Relaxed structures: Fm-3m Pd(100) on Cmcm ZrSi(010)

9 cells of Pd(100) on 5 of ZrSi(010), with [01-1] along [10-2]; the film is strained by +1.8% and +1.4% in the plane and −2.5% along its normal. The learned potential PET-MAD placed the film on the substrate, for up to three pairs of terminations. DFT then relaxed up to 6 Å on each side of the interface, with the rest of the substrate held and the rest of the film rigid, and the same atoms of each slab alone.

The interface (Pd54Si30Zr30), relaxed in r2SCAN+rVV10:
114
Lattice="-7.5011 3.7628 0 -3.7506 -7.5257 0 0 0 38.4" pbc="T T F"
Si -10.316 -3.765 6.952
Si -6.565 -3.765 6.952
Si -2.815 -3.765 6.952
Si -6.565 -0.002 6.952
Si -2.815 -0.002 6.952
Zr -4.69 -5.646 7.465
Zr -8.441 -1.883 7.465
Zr -4.69 -1.883 7.465
Zr -0.939 -1.883 7.465
Zr -4.69 1.879 7.465
Zr -10.314 -3.763 9.65
Zr -6.564 -3.763 9.65
Zr -2.813 -3.763 9.65
Zr -6.564 -0.001 9.65
Zr -2.813 -0.001 9.65
Si -4.689 -5.643 10.251
Si -8.44 -1.88 10.251
Si -4.689 -1.88 10.251
Si -0.938 -1.88 10.251
Si -4.689 1.882 10.251
Si -6.564 -5.644 11.812
Si -2.813 -5.644 11.812
Si -6.564 -1.881 11.812
Si -2.813 -1.881 11.812
Si -6.564 1.881 11.812
Zr -8.439 -3.763 12.484
Zr -4.688 -3.763 12.484
Zr -8.439 0 12.484
Zr -4.688 0 12.484
Zr -0.938 0 12.484
Zr -6.564 -5.644 14.562
Zr -2.813 -5.644 14.562
Zr -6.564 -1.881 14.562
Zr -2.813 -1.881 14.562
Zr -6.564 1.881 14.562
Si -8.439 -3.763 15.234
Si -4.688 -3.763 15.234
Si -8.439 0 15.234
Si -4.688 0 15.234
Si -0.938 0 15.234
Si -10.307 -3.754 16.799
Si -6.563 -3.762 16.772
Si -2.819 -3.77 16.799
Si -6.566 0.005 16.75
Si -2.811 -0.004 16.75
Zr -4.701 -1.879 17.432
Zr -4.676 1.88 17.432
Zr -4.689 -5.661 17.498
Zr -8.438 -1.863 17.498
Zr -0.938 -1.881 17.457
Zr -6.564 -3.762 19.499
Zr -2.81 -0.063 19.462
Zr -6.566 0.065 19.461
Zr -10.244 -3.76 19.587
Zr -2.882 -3.762 19.586
Si -4.769 -1.879 20.142
Si -4.607 1.881 20.142
Si -0.937 -1.88 20.202
Si -4.727 -5.736 20.404
Si -8.399 -1.786 20.405
Pd -4.984 -3.819 21.809
Pd -8.141 -3.702 21.81
Pd -3.193 -1.633 21.79
Pd -6.395 -1.384 21.796
Pd -2.98 1.39 21.795
Pd -6.183 1.638 21.79
Pd -2.813 -5.643 21.903
Pd -0.769 -0.254 21.858
Pd -8.608 0.258 21.858
Pd -4.688 0.001 23.731
Pd -4.764 -6.06 23.889
Pd -9.879 -3.842 23.905
Pd -3.25 -3.681 23.906
Pd -8.364 -1.461 23.889
Pd -7.288 -4.931 24.066
Pd -5.841 -2.593 24.065
Pd -2.096 -1.168 24.079
Pd -7.28 1.171 24.079
Pd -2.814 -5.643 25.824
Pd -6.526 -0.675 25.85
Pd -2.851 0.677 25.85
Pd -5.269 -4.382 25.91
Pd -7.859 -3.141 25.909
Pd -4.018 -1.841 25.862
Pd -0.324 -0.575 25.913
Pd -9.053 0.578 25.912
Pd -5.36 1.843 25.863
Pd -4.689 -6.27 27.766
Pd -7.189 -5.016 27.766
Pd -9.69 -3.761 27.766
Pd -3.439 -3.761 27.766
Pd -5.939 -2.507 27.766
Pd -8.439 -1.253 27.766
Pd -2.188 -1.253 27.766
Pd -4.689 0.001 27.766
Pd -7.189 1.256 27.766
Pd -2.813 -5.642 29.644
Pd -5.313 -4.388 29.644
Pd -7.814 -3.134 29.644
Pd -1.563 -3.134 29.644
Pd -4.063 -1.88 29.644
Pd -6.563 -0.625 29.644
Pd -0.312 -0.625 29.644
Pd -2.813 0.629 29.644
Pd -5.313 1.883 29.644
Pd -4.687 -6.27 31.513
Pd -7.188 -5.016 31.513
Pd -9.688 -3.761 31.513
Pd -3.437 -3.761 31.513
Pd -5.937 -2.507 31.513
Pd -8.438 -1.253 31.513
Pd -2.187 -1.253 31.513
Pd -4.687 0.002 31.513
Pd -7.188 1.256 31.513

The strained slab of Fm-3m Pd(100) alone (Pd54), relaxed in r2SCAN+rVV10:
54
Lattice="-7.5011 3.7628 0 -3.7506 -7.5257 0 0 0 22.4" pbc="T T F"
Pd -2.816 -5.642 6.501
Pd -5.314 -4.391 6.501
Pd -7.816 -3.135 6.501
Pd -1.564 -3.134 6.501
Pd -4.065 -1.881 6.501
Pd -6.566 -0.626 6.501
Pd -0.315 -0.625 6.502
Pd -2.815 0.628 6.502
Pd -5.316 1.883 6.502
Pd -4.691 -6.271 8.383
Pd -7.191 -5.017 8.382
Pd -9.692 -3.761 8.382
Pd -3.441 -3.762 8.382
Pd -5.941 -2.509 8.381
Pd -8.441 -1.253 8.382
Pd -2.191 -1.254 8.382
Pd -4.691 0 8.382
Pd -7.192 1.255 8.382
Pd -2.816 -5.644 10.259
Pd -5.317 -4.39 10.259
Pd -7.817 -3.136 10.258
Pd -1.566 -3.136 10.259
Pd -4.067 -1.882 10.259
Pd -6.567 -0.627 10.259
Pd -0.316 -0.627 10.259
Pd -2.817 0.627 10.259
Pd -5.317 1.882 10.258
Pd -4.691 -6.272 12.14
Pd -7.192 -5.018 12.14
Pd -9.692 -3.763 12.14
Pd -3.441 -3.763 12.14
Pd -5.942 -2.509 12.14
Pd -8.442 -1.255 12.14
Pd -2.191 -1.255 12.14
Pd -4.691 0 12.14
Pd -7.192 1.254 12.14
Pd -2.816 -5.644 14.019
Pd -5.316 -4.39 14.019
Pd -7.816 -3.136 14.019
Pd -1.565 -3.136 14.019
Pd -4.066 -1.881 14.019
Pd -6.566 -0.627 14.019
Pd -0.315 -0.627 14.019
Pd -2.816 0.627 14.019
Pd -5.316 1.882 14.019
Pd -4.69 -6.272 15.887
Pd -7.19 -5.017 15.887
Pd -9.691 -3.763 15.887
Pd -3.44 -3.763 15.887
Pd -5.94 -2.509 15.887
Pd -8.441 -1.255 15.887
Pd -2.19 -1.254 15.887
Pd -4.69 0 15.887
Pd -7.19 1.254 15.887
